Relaxed structures: Tl2ZnSnSe4

Films of Tl2ZnSnSe4 with (100) faces were cut to different thicknesses. Each has the bulk's composition, and bare surfaces. The in-plane lattice was held at the bulk's, and all atoms relaxed.

The (100) surface of Tl2ZnSnSe4 (I-42m), 4.0 Å film, relaxed in HSE06:
8
Lattice="8.1959 0 0 0 6.6807 0 0 0 15.7215" pbc="T T F"
Se 2.656 1.681 6.607
Se 5.54 4.999 6.607
Tl 0 0 7.861
Sn 4.098 0 7.861
Tl 0 3.34 7.861
Zn 4.098 3.34 7.861
Se 5.54 1.681 9.114
Se 2.656 4.999 9.114

The (100) surface of Tl2ZnSnSe4 (I-42m), 4.0 Å film, relaxed in PBEsol:
8
Lattice="7.9768 0 0 0 6.559 0 0 0 15.7215" pbc="T T F"
Se 2.561 1.676 6.574
Se 5.416 4.883 6.574
Tl 0 0 7.861
Sn 3.988 0 7.861
Tl 0 3.279 7.861
Zn 3.988 3.279 7.861
Se 5.416 1.676 9.148
Se 2.561 4.883 9.148

The (100) surface of Tl2ZnSnSe4 (I-42m), 4.0 Å film, relaxed in r2SCAN:
8
Lattice="8.1645 0 0 0 6.6526 0 0 0 15.7215" pbc="T T F"
Se 2.643 1.688 6.601
Se 5.522 4.965 6.601
Tl 0 0 7.861
Sn 4.082 0 7.861
Tl 0 3.326 7.861
Zn 4.082 3.326 7.861
Se 5.522 1.688 9.121
Se 2.643 4.965 9.121

The (100) surface of Tl2ZnSnSe4 (I-42m), 8.0 Å film, relaxed in HSE06:
16
Lattice="8.1959 0 0 0 6.6807 0 0 0 19.7099" pbc="T T F"
Se 2.698 1.694 6.458
Se 5.498 4.986 6.458
Sn 4.098 0 7.678
Zn 4.098 3.34 7.671
Tl 0 3.34 8.037
Tl 0 0 8.119
Se 5.433 1.664 9.119
Se 2.762 5.017 9.119
Se 1.335 1.677 10.59
Se 6.86 5.004 10.59
Tl 4.098 3.34 11.591
Tl 4.098 0 11.672
Zn 0 0 12.039
Sn 0 3.34 12.032
Se 6.796 1.646 13.252
Se 1.4 5.035 13.252

The (100) surface of Tl2ZnSnSe4 (I-42m), 8.0 Å film, relaxed in PBEsol:
16
Lattice="7.9768 0 0 0 6.559 0 0 0 19.7099" pbc="T T F"
Se 2.598 1.695 6.518
Se 5.379 4.864 6.518
Sn 3.988 0 7.764
Zn 3.988 3.279 7.784
Tl 0 3.279 8.025
Tl 0 0 8.064
Se 5.342 1.66 9.214
Se 2.635 4.899 9.214
Se 1.353 1.62 10.496
Se 6.624 4.939 10.496
Tl 3.988 3.279 11.646
Tl 3.988 0 11.685
Zn 0 0 11.926
Sn 0 3.279 11.945
Se 6.586 1.584 13.192
Se 1.391 4.975 13.192

The (100) surface of Tl2ZnSnSe4 (I-42m), 8.0 Å film, relaxed in r2SCAN:
16
Lattice="8.1645 0 0 0 6.6526 0 0 0 19.7099" pbc="T T F"
Se 2.689 1.704 6.469
Se 5.475 4.949 6.469
Sn 4.082 0 7.695
Zn 4.082 3.326 7.702
Tl 0 3.326 8.02
Tl 0 0 8.096
Se 5.424 1.67 9.139
Se 2.741 4.983 9.139
Se 1.342 1.656 10.571
Se 6.823 4.996 10.571
Tl 4.082 3.326 11.614
Tl 4.082 0 11.69
Zn 0 0 12.008
Sn 0 3.326 12.015
Se 6.771 1.623 13.241
Se 1.393 5.03 13.241

The (100) surface of Tl2ZnSnSe4 (I-42m), 12.0 Å film, relaxed in HSE06:
24
Lattice="8.1959 0 0 0 6.6807 0 0 0 23.6984" pbc="T T F"
Se 2.716 1.692 6.468
Se 5.48 4.989 6.468
Sn 4.098 0 7.723
Zn 4.098 3.34 7.719
Tl 0 0 7.936
Tl 0 3.34 7.893
Se 5.467 1.67 9.117
Se 2.729 5.011 9.117
Se 1.337 1.656 10.489
Se 6.859 5.025 10.489
Zn 0 0 11.849
Tl 4.098 0 11.849
Sn 0 3.34 11.849
Tl 4.098 3.34 11.849
Se 6.859 1.656 13.209
Se 1.337 5.025 13.209
Se 2.729 1.67 14.582
Se 5.467 5.011 14.582
Tl 0 0 15.763
Tl 0 3.34 15.806
Sn 4.098 0 15.975
Zn 4.098 3.34 15.98
Se 5.48 1.692 17.231
Se 2.716 4.989 17.231

The (100) surface of Tl2ZnSnSe4 (I-42m), 12.0 Å film, relaxed in PBEsol:
24
Lattice="7.9768 0 0 0 6.559 0 0 0 23.6984" pbc="T T F"
Se 2.618 1.692 6.56
Se 5.359 4.867 6.56
Sn 3.988 0 7.838
Zn 3.988 3.279 7.85
Tl 0 0 7.99
Tl 0 3.279 7.971
Se 5.373 1.666 9.244
Se 2.604 4.893 9.244
Se 1.349 1.593 10.472
Se 6.628 4.966 10.472
Zn 0 0 11.849
Tl 3.988 0 11.849
Sn 0 3.279 11.849
Tl 3.988 3.279 11.849
Se 6.628 1.593 13.226
Se 1.349 4.966 13.226
Se 2.604 1.666 14.454
Se 5.373 4.893 14.454
Tl 0 0 15.708
Tl 0 3.279 15.727
Zn 3.988 3.279 15.849
Sn 3.988 0 15.86
Se 5.359 1.692 17.138
Se 2.618 4.867 17.138

The (100) surface of Tl2ZnSnSe4 (I-42m), 12.0 Å film, relaxed in r2SCAN:
24
Lattice="8.1645 0 0 0 6.6526 0 0 0 23.6984" pbc="T T F"
Se 2.707 1.701 6.478
Se 5.458 4.951 6.478
Sn 4.082 0 7.738
Zn 4.082 3.326 7.744
Tl 0 0 7.938
Tl 0 3.326 7.893
Se 5.456 1.676 9.136
Se 2.709 4.976 9.136
Se 1.34 1.633 10.486
Se 6.825 5.02 10.486
Zn 0 0 11.849
Tl 4.082 0 11.849
Sn 0 3.326 11.849
Tl 4.082 3.326 11.849
Se 6.825 1.633 13.212
Se 1.34 5.02 13.212
Se 2.709 1.676 14.563
Se 5.456 4.976 14.563
Tl 0 0 15.761
Tl 0 3.326 15.806
Sn 4.082 0 15.961
Zn 4.082 3.326 15.954
Se 5.458 1.701 17.22
Se 2.707 4.951 17.22
